Relaxed structures from a DFT study of gaseous MoCl3Br; name: bromotrichloromolybdenum

They can include metastable forms and fragments. An ion may have rearranged or come apart. Learned potentials proposed many of the starting structures.

The neutral form of MoCl3Br (1 Br, 3 Cl and 1 Mo atoms, triplet), relaxed in ωB97X-D3(BJ):
5
pbc="F F F"
Mo -0.024 -0.006 -0.042
Cl 0.426 -2.035 -0.828
Cl -2.194 0.19 0.395
Cl 0.615 1.548 -1.495
Br 1.178 0.304 1.969

The cation of MoCl3Br (1 Br, 3 Cl and 1 Mo atoms, charge +1, doublet), relaxed in ωB97X-D3(BJ):
5
pbc="F F F"
Mo -0.029 0.004 -0.033
Cl 0.401 -1.955 -0.823
Cl -2.118 0.105 0.483
Cl 0.592 1.44 -1.515
Br 1.154 0.406 1.887

The anion of MoCl3Br (1 Br, 3 Cl and 1 Mo atoms, charge -1, quartet), relaxed in ωB97X-D3(BJ):
5
pbc="F F F"
Mo -0.026 -0.144 -0.115
Cl 1.986 0.232 0.929
Cl -1.773 1.125 0.671
Cl -0.586 -2.246 0.813
Br 0.399 1.033 -2.298
